Relaxed structures: P31c Si3N4(10-10) on Fm-3m CeO2(110)

1 cell of Si3N4(10-10) on 2 of CeO2(110), with [0001] along [001]; the film is strained by −1.0% and −3.4% in the plane and +1.4% along its normal. The learned potential PET-MAD placed the film on the substrate, for up to three pairs of terminations. DFT then relaxed up to 6 Å on each side of the interface, with the rest of the substrate held and the rest of the film rigid, and the same atoms of each slab alone.

The interface (20 Ce, 48 N, 40 O and 36 Si atoms), relaxed in r2SCAN+rVV10:
144
Lattice="0 5.4222 0 -7.6681 0 0 0 0 51.84" pbc="T T F"
O -3.834 1.415 6.687
O 0 1.415 6.687
O -3.843 3.987 6.691
O -0.008 3.987 6.691
Ce -5.75 2.706 6.815
Ce -1.916 2.706 6.815
Ce -3.833 5.419 8.45
Ce 0.001 5.419 8.45
O -5.748 1.36 8.562
O -1.915 1.36 8.562
O -5.751 4.057 8.562
O -1.917 4.057 8.562
O -3.833 1.354 10.478
O 0.001 1.354 10.478
Ce -5.751 2.711 10.522
Ce -1.917 2.711 10.522
O -3.835 4.06 10.477
O -0.001 4.06 10.477
Ce -3.834 0 12.386
Ce 0 0 12.386
O -5.751 1.355 12.386
O -1.917 1.355 12.386
O -5.751 4.067 12.386
O -1.917 4.067 12.386
O -3.834 1.355 14.303
O 0 1.355 14.303
Ce -5.751 2.711 14.303
Ce -1.917 2.711 14.303
O -3.834 4.067 14.303
O 0 4.067 14.303
Ce -3.834 0 16.22
Ce 0 0 16.22
O -5.751 1.355 16.22
O -1.917 1.355 16.22
O -5.751 4.067 16.22
O -1.917 4.067 16.22
O -3.834 1.355 18.137
O 0 1.355 18.137
Ce -5.751 2.711 18.137
Ce -1.917 2.711 18.137
O -3.834 4.067 18.137
O 0 4.067 18.137
Ce -7.661 0.009 20.005
O -5.721 1.352 20.046
Ce -3.844 0.013 20.113
O -1.931 1.357 20.066
O -5.696 4.043 20.06
O -1.983 4.071 20.103
O -7.605 4.131 21.845
O -7.594 1.362 21.871
O -3.867 1.399 22.028
Ce -5.699 2.704 21.955
Ce -1.957 2.722 21.987
O -3.984 4.063 22.22
Ce -0.05 0.012 23.643
O -1.783 1.367 23.753
O -1.792 4.148 23.765
O -6.949 2.949 24.075
O -5.589 0.556 24.272
Ce -3.331 0.031 24.369
Si -7.288 3.018 25.65
Si -5.784 0.399 25.934
N -6.992 4.655 26.092
N -1.202 3.147 26.433
N -4.267 5.34 26.427
N -1.711 0.515 26.506
N -6.397 1.869 26.512
Si -0.786 4.694 27.06
Si -1.674 1.887 27.48
Si -3.96 0.314 28.071
Si -6.462 1.927 28.239
N -3.201 1.855 28.313
N -5.572 0.557 28.728
N -0.427 1.915 28.757
N -5.621 3.278 28.797
N -0.392 4.66 28.762
N -3.173 4.52 28.999
Si -3.992 3.024 29.3
Si -6.438 4.662 29.358
Si -1.7 4.657 29.872
Si -0.712 1.935 30.451
N -1.633 0.571 30.922
N -1.627 3.29 30.899
N -4.217 2.706 30.994
N -6.383 4.54 31.079
N -6.928 1.816 31.386
Si -5.774 3.041 31.676
Si -2.893 3.039 32.044
Si -6.728 0.327 32.235
Si -1.941 0.33 32.603
N -3.096 4.529 32.893
N -2.552 1.828 33.208
N -0.392 5.402 33.268
N -5.464 0.574 33.391
N -5.452 3.278 33.364
Si -4.533 4.648 33.831
Si -5.553 1.944 34.414
Si -2.636 1.946 34.93
Si -0.196 0.308 34.952
N -7.057 1.808 35.228
N -1.806 0.563 35.505
N -4.247 1.946 35.542
N -4.247 4.657 35.539
N -1.806 3.274 35.576
N -7.057 4.519 35.853
Si -0.195 3.02 36.128
Si -2.637 4.658 36.15
Si -5.552 4.657 36.667
Si -4.533 1.939 37.249
N -5.452 0.569 37.716
N -5.464 3.287 37.69
N -0.392 2.692 37.812
N -2.554 4.538 37.872
N -3.095 1.816 38.187
Si -1.94 3.041 38.477
Si -6.727 3.039 38.845
Si -2.893 0.327 39.036
Si -5.775 0.33 39.404
N -6.93 4.529 39.694
N -6.386 1.828 40.009
N -1.62 0.578 40.141
N -4.226 5.402 40.069
N -1.647 3.27 40.157
Si -0.725 4.641 40.591
Si -1.733 1.918 41.194
Si -6.475 1.897 41.727
Si -4.018 0.268 41.793
N -3.16 1.743 42.124
N -5.664 0.488 42.242
N -0.423 1.886 42.287
N -0.457 4.647 42.272
N -5.761 3.119 42.648
N -3.283 4.5 42.756
Si -6.517 4.6 42.812
Si -1.736 4.641 43.438
Si -3.424 2.853 43.48
Si -0.826 1.959 43.967
N -1.853 3.179 44.249
Si -5.749 2.841 44.467
N -1.305 0.4 44.599
N -6.44 4.467 44.614
N -4.274 2.332 44.8
N -7.062 1.885 44.985
Si -7.387 0.257 45.157

The strained slab of P31c Si3N4(10-10) alone (48 N and 36 Si atoms), relaxed in r2SCAN+rVV10:
84
Lattice="0 5.4222 0 -7.6681 0 0 0 0 33.6" pbc="T T F"
Si -7.351 3.006 7.188
N -7.028 4.625 7.343
N -4.243 5.089 7.507
N -6.407 1.79 7.7
N -1.271 3.146 7.74
Si -5.722 0.171 7.855
N -1.829 0.504 8.073
Si -0.798 4.708 8.36
Si -3.403 0.174 8.842
Si -1.713 1.964 8.891
Si -6.5 1.926 9.509
N -3.26 1.814 9.572
N -5.74 0.438 9.666
N -0.399 4.627 10.044
N -0.437 1.962 10.065
N -5.644 3.227 10.085
N -3.129 4.475 10.185
Si -3.997 3.01 10.529
Si -6.449 4.639 10.602
Si -1.714 4.654 11.137
Si -0.711 1.954 11.748
N -1.63 0.581 12.183
N -4.203 2.737 12.247
N -1.603 3.316 12.196
N -6.339 4.582 12.322
N -6.915 1.837 12.648
Si -5.76 3.062 12.938
Si -2.879 3.06 13.306
Si -6.714 0.348 13.497
Si -1.927 0.351 13.865
N -3.082 4.549 14.155
N -0.378 0.001 14.53
N -2.538 1.849 14.47
N -5.438 3.299 14.626
N -5.45 0.595 14.653
Si -4.52 4.669 15.093
Si -5.539 1.965 15.676
Si -0.182 0.329 16.214
Si -2.623 1.967 16.192
N -7.043 1.829 16.49
N -1.792 0.584 16.767
N -4.233 1.966 16.804
N -1.793 3.295 16.838
N -4.234 4.678 16.801
N -7.043 4.54 17.115
Si -0.182 3.041 17.39
Si -2.623 4.679 17.412
Si -5.538 4.677 17.929
Si -4.519 1.96 18.511
N -5.439 0.59 18.978
N -5.45 3.307 18.953
N -0.378 2.713 19.074
N -2.54 4.559 19.134
N -3.081 1.837 19.449
Si -1.926 3.062 19.739
Si -6.713 3.06 20.107
Si -2.88 0.348 20.298
Si -5.761 0.351 20.666
N -6.916 4.549 20.956
N -4.212 0.001 21.331
N -6.372 1.849 21.271
N -1.607 0.599 21.403
N -1.633 3.291 21.419
Si -0.711 4.662 21.853
Si -1.719 1.939 22.456
Si -6.461 1.918 22.989
Si -4.004 0.289 23.055
N -3.146 1.764 23.386
N -5.65 0.509 23.504
N -0.409 1.907 23.549
N -0.443 4.668 23.534
N -5.748 3.14 23.91
N -3.269 4.521 24.018
Si -6.503 4.621 24.075
Si -3.41 2.874 24.742
Si -1.722 4.662 24.7
Si -0.812 1.98 25.229
N -1.839 3.2 25.511
Si -5.735 2.861 25.729
N -1.292 0.421 25.861
N -6.426 4.488 25.876
N -4.26 2.353 26.062
N -7.048 1.905 26.247
Si -7.373 0.278 26.419

The interface (20 Ce, 48 N, 40 O and 36 Si atoms), relaxed in r2SCAN+rVV10:
144
Lattice="0 5.4222 0 -7.6681 0 0 0 0 53.76" pbc="T T F"
O -3.834 1.415 7.301
O 0 1.415 7.301
O -3.843 3.987 7.305
O -0.008 3.987 7.305
Ce -5.75 2.706 7.429
Ce -1.916 2.706 7.429
Ce -3.833 5.419 9.065
Ce 0.001 5.419 9.065
O -5.748 1.36 9.176
O -1.915 1.36 9.176
O -5.751 4.057 9.176
O -1.917 4.057 9.176
O -3.833 1.354 11.092
O 0.001 1.354 11.092
Ce -5.751 2.711 11.136
Ce -1.917 2.711 11.136
O -3.835 4.06 11.091
O -0.001 4.06 11.091
Ce -3.834 0 13.001
Ce 0 0 13.001
O -5.751 1.355 13.001
O -1.917 1.355 13.001
O -5.751 4.067 13.001
O -1.917 4.067 13.001
O -3.834 1.355 14.918
O 0 1.355 14.918
Ce -5.751 2.711 14.918
Ce -1.917 2.711 14.918
O -3.834 4.067 14.918
O 0 4.067 14.918
Ce -3.834 0 16.835
Ce 0 0 16.835
O -5.751 1.355 16.835
O -1.917 1.355 16.835
O -5.751 4.067 16.835
O -1.917 4.067 16.835
O -3.834 1.355 18.752
O 0 1.355 18.752
Ce -5.751 2.711 18.752
Ce -1.917 2.711 18.752
O -3.834 4.067 18.752
O 0 4.067 18.752
O -5.741 1.358 20.614
O -1.916 4.053 20.594
Ce -0.017 0.004 20.686
O -1.942 1.335 20.726
O -5.753 4.063 20.715
Ce -3.822 5.415 20.671
O -7.544 1.396 22.52
Ce -5.825 2.794 22.537
O -4.013 1.474 22.612
Ce -1.895 2.61 22.616
O -0.204 4.013 22.609
O -3.58 4.099 22.627
O -5.759 4.777 23.658
O -1.921 0.759 23.99
Ce -3.913 0.092 24.396
Ce -7.609 5.347 24.613
O -6.569 1.776 25.236
N -1.022 3.475 25.616
N -3.657 3.642 25.827
Si -7.253 2.819 26.344
N -6.333 4.229 26.355
O -2.659 0.45 26.5
Si -2.225 4.129 26.599
Si -4.856 3.822 27.018
Si -3.62 1.041 27.78
N -4.735 2.334 27.907
N -7.399 2.075 27.978
N -4.529 5.083 28.157
N -1.832 3.853 28.263
N -2.365 1.157 28.904
Si -1.179 2.362 28.869
Si -6.011 2.175 29.095
Si -2.097 5.001 29.516
Si -4.957 4.904 29.802
N -6.105 3.667 30.015
N -5.632 0.997 30.34
N -0.744 2.5 30.535
N -3.423 4.561 30.5
N -0.787 5.195 30.603
Si -7.5 3.856 31.007
Si -0.882 1.168 31.592
Si -5.637 1.163 32.11
Si -3.196 4.946 32.132
N -2.39 1.024 32.408
N -7.248 1.162 32.722
N -7.248 3.873 32.719
N -4.807 5.202 32.684
N -4.807 2.49 32.756
N -2.389 3.736 33.033
Si -3.196 2.236 33.308
Si -5.638 3.874 33.33
Si -0.885 3.873 33.847
Si -7.534 1.155 34.429
N -0.797 2.503 34.87
N -0.785 5.208 34.896
N -3.393 1.908 34.992
N -5.555 3.754 35.052
N -6.096 1.032 35.367
Si -4.941 2.257 35.657
Si -2.06 2.255 36.025
Si -5.894 4.966 36.216
Si -1.108 4.969 36.584
N -2.263 3.745 36.874
N -1.719 1.044 37.189
N -7.227 4.618 37.249
N -4.619 2.494 37.345
N -4.631 5.212 37.371
Si -3.7 3.865 37.812
Si -4.72 1.16 38.395
Si -1.803 1.163 38.911
Si -7.03 4.946 38.933
N -6.224 1.024 39.209
N -3.414 1.162 39.523
N -3.414 3.873 39.52
N -0.973 5.202 39.486
N -0.973 2.49 39.557
N -6.223 3.736 39.834
Si -7.03 2.236 40.109
Si -1.804 3.874 40.131
Si -4.719 3.873 40.648
Si -3.679 1.104 41.237
N -4.616 2.472 41.628
N -4.616 5.175 41.721
N -7.258 1.913 41.773
N -1.763 3.766 41.866
N -2.245 0.944 42.163
Si -1.174 2.237 42.392
Si -5.892 2.256 42.74
Si -1.99 4.934 43.162
Si -4.941 4.961 43.409
N -6.082 3.704 43.656
N -5.554 1.072 43.904
N -1.05 2.49 44.042
N -3.404 4.776 44.207
N -0.643 5.151 44.362
Si -7.533 3.596 44.601
Si -0.908 1.271 45.274
Si -5.816 1.332 45.569
Si -3.423 0.163 45.771
N -7.161 2.291 45.879
N -2.162 1.021 46.304
N -4.941 0.301 46.451

The strained slab of P31c Si3N4(10-10) alone (48 N and 36 Si atoms), relaxed in r2SCAN+rVV10:
84
Lattice="0 5.4222 0 -7.6681 0 0 0 0 34.56" pbc="T T F"
N -1.116 2.996 6.942
N -6.006 3.695 7.077
N -3.354 4.967 7.524
Si -7.274 2.861 7.627
Si -2.007 4.013 7.824
Si -4.765 3.952 8.125
Si -3.722 0.849 8.786
N -4.503 2.404 9.027
N -7.26 2.04 9.18
N -4.916 5.175 9.353
N -1.752 3.741 9.489
N -2.264 0.955 9.725
Si -1.129 2.214 9.989
Si -5.849 2.189 10.233
Si -2.085 4.93 10.651
Si -5.035 4.918 11.005
N -6.104 3.623 11.231
N -5.625 1.026 11.531
N -3.45 4.607 11.623
N -0.802 2.417 11.676
N -0.809 5.142 11.767
Si -7.54 3.774 12.161
Si -0.903 1.113 12.759
Si -5.662 1.144 13.269
Si -3.221 4.928 13.29
N -2.415 1.005 13.567
N -4.832 5.183 13.843
N -7.272 1.143 13.88
N -4.832 2.471 13.914
N -7.273 3.854 13.877
N -2.414 3.717 14.192
Si -3.221 2.217 14.466
Si -5.663 3.855 14.488
Si -0.91 3.854 15.005
Si -7.558 1.136 15.588
N -0.821 2.484 16.029
N -0.81 5.189 16.054
N -3.417 1.889 16.15
N -5.579 3.735 16.21
N -6.12 1.013 16.525
Si -4.966 2.239 16.815
Si -2.085 2.236 17.183
Si -5.919 4.947 17.375
Si -1.132 4.95 17.742
N -2.288 3.726 18.032
N -1.743 1.026 18.347
N -7.251 4.599 18.407
N -4.643 2.475 18.503
N -4.656 5.193 18.53
Si -3.725 3.846 18.97
Si -4.745 1.141 19.554
Si -1.828 1.144 20.07
Si -7.055 4.928 20.092
N -6.249 1.005 20.368
N -0.998 5.183 20.644
N -3.438 1.143 20.681
N -0.998 2.471 20.715
N -3.439 3.854 20.678
N -6.248 3.717 20.993
Si -7.055 2.217 21.267
Si -1.829 3.855 21.289
Si -4.744 3.854 21.806
Si -3.704 1.085 22.395
N -4.641 2.453 22.786
N -7.282 1.894 22.932
N -4.641 5.156 22.88
N -1.788 3.747 23.024
N -2.27 0.925 23.321
Si -1.199 2.218 23.551
Si -5.916 2.237 23.899
Si -2.014 4.915 24.321
Si -4.966 4.942 24.568
N -6.107 3.685 24.814
N -5.579 1.053 25.062
N -1.075 2.471 25.201
N -3.428 4.757 25.365
N -0.668 5.132 25.52
Si -7.558 3.577 25.759
Si -0.932 1.252 26.432
Si -5.841 1.313 26.727
Si -3.448 0.144 26.93
N -7.186 2.272 27.037
N -2.187 1.002 27.463
N -4.966 0.282 27.609
